Relaxed crystal structures

Zr5TiN6 (C2/m), relaxed in PBEsol:
{"group": "C2/m", "cell": {"a": 5.515, "b": 9.557, "c": 5.513, "beta": 109.47}, "sites": [["Zr", "2a", 0, 0, 0], ["Zr", "4g", 0, 0.3346, 0], ["Zr", "4h", 0, 0.1664, 0.5], ["Ti", "2d", 0, 0.5, 0.5], ["N", "4i", 0.2556, 0, 0.7456], ["N", "8j", 0.2444, 0.3368, 0.7442]]}
